Relaxed point defects in InPd (Pm-3m)

Each is one defect in a periodic cell, named by the atoms that it adds and removes. Nearby atoms may have rearranged, and its site needn't be the most stable one. Unless it was free, the lattice is the bulk crystal's, which may come from another functional.

One Pd vacancy (In27Pd26), relaxed in LDA:
53
Lattice="9.6432 0 0 0 9.6432 0 0 0 9.6432" pbc="T T T"
In 0.043 0.043 0.043
In 3.171 0.043 0.043
In 0.043 3.171 0.043
In 3.171 3.171 0.043
In 6.429 6.429 0.042
Pd 4.865 1.607 1.607
Pd 7.993 1.607 1.607
Pd 4.781 4.781 1.607
Pd 8.076 4.781 1.607
Pd 1.607 4.865 1.607
Pd 1.607 7.993 1.607
Pd 4.781 8.076 1.607
Pd 8.076 8.076 1.607
In 0.043 0.043 3.171
In 3.171 0.043 3.171
In 0.043 3.171 3.171
In 3.171 3.171 3.171
In 6.429 3.232 3.232
In 3.232 6.429 3.232
In 6.429 6.429 3.172
In 9.626 6.429 3.232
In 6.429 9.626 3.232
Pd 4.781 1.607 4.781
Pd 8.076 1.607 4.781
Pd 1.607 4.781 4.781
Pd 4.835 4.835 4.835
Pd 8.023 4.835 4.835
Pd 4.835 8.023 4.835
Pd 8.023 8.023 4.835
Pd 1.607 8.076 4.781
Pd 1.607 1.607 4.865
In 6.429 0.042 6.429
In 3.232 3.232 6.429
In 6.429 3.172 6.429
In 9.626 3.232 6.429
In 0.042 6.429 6.429
In 3.172 6.429 6.429
In 6.429 6.429 6.429
In 3.232 9.626 6.429
In 9.626 9.626 6.429
Pd 1.607 1.607 7.993
Pd 4.835 4.835 8.023
Pd 8.023 4.835 8.023
Pd 4.835 8.023 8.023
Pd 8.023 8.023 8.023
Pd 4.781 1.607 8.076
Pd 8.076 1.607 8.076
Pd 1.607 4.781 8.076
Pd 1.607 8.076 8.076
In 6.429 3.232 9.626
In 3.232 6.429 9.626
In 9.626 6.429 9.626
In 6.429 9.626 9.626

One In vacancy (In26Pd27), relaxed in LDA:
53
Lattice="9.6432 0 0 0 9.6432 0 0 0 9.6432" pbc="T T T"
Pd 0.01 0.01 0.011
In 3.207 3.207 0.018
In 6.435 3.261 0.012
In 3.261 6.434 0.012
In 2.92 0.101 0.102
In 0.102 2.92 0.102
In 6.429 6.429 0.079
Pd 8.203 4.821 1.495
Pd 4.821 8.203 1.495
Pd 4.857 1.57 1.571
Pd 1.57 4.857 1.571
Pd 7.925 1.7 1.7
Pd 4.758 4.757 1.652
Pd 1.7 7.925 1.7
Pd 7.991 7.99 1.761
In 0.102 0.101 2.92
In 3.116 3.116 3.117
In 3.207 0.017 3.207
In 0.017 3.207 3.207
In 6.407 6.407 3.196
In 6.435 0.011 3.261
In 6.456 3.257 3.257
In 0.011 6.434 3.261
In 3.257 6.456 3.257
Pd 8.203 1.495 4.821
Pd 4.758 1.652 4.758
Pd 1.652 4.757 4.758
Pd 4.791 4.791 4.792
Pd 1.495 8.203 4.821
Pd 1.57 1.57 4.858
Pd 8.056 4.866 4.866
Pd 4.866 8.055 4.866
Pd 8.073 8.073 4.867
In 3.261 0.011 6.435
In 6.429 0.079 6.429
In 6.407 3.196 6.408
In 0.011 3.261 6.435
In 0.079 6.429 6.429
In 3.196 6.407 6.408
In 6.388 6.388 6.388
In 3.257 3.257 6.456
In 9.633 9.633 6.684
Pd 1.7 1.7 7.925
Pd 7.902 7.901 7.902
Pd 7.991 1.76 7.991
Pd 1.76 7.99 7.991
Pd 4.866 4.866 8.056
Pd 8.073 4.867 8.073
Pd 4.867 8.073 8.073
Pd 4.821 1.495 8.203
Pd 1.495 4.821 8.203
In 9.633 6.684 9.633
In 6.684 9.633 9.633
